Relaxed point defects in Sc8C2N3 (C2/m)

Each is one defect in a periodic cell, named by the atoms that it adds and removes. Nearby atoms may have rearranged, and its site needn't be the most stable one. Unless it was free, the lattice is the bulk crystal's, which may come from another functional.

One interstitial He atom (C2HeN3Sc8), relaxed in r2SCAN with the lattice free:
14
Lattice="1.8796 -0.0028 -5.3913 3.7901 -3.284 5.3692 0.0026 -6.5694 -0.0023" pbc="T T T"
Sc 2.82 -4.961 -3.993
Sc 2.801 -1.495 -4.023
C 3.782 -6.502 -2.689
Sc 1.916 -3.218 -1.594
Sc 1.797 -6.497 -1.443
He 4.807 -7.57 0.3
Sc 3.845 -3.252 1.337
Sc 3.726 -6.475 1.515
N 4.733 -8.158 2.618
N 4.727 -4.859 2.639
C 1.885 -3.229 2.594
Sc 2.877 -8.257 3.837
Sc 2.862 -4.768 3.912
N 3.804 -9.794 5.319
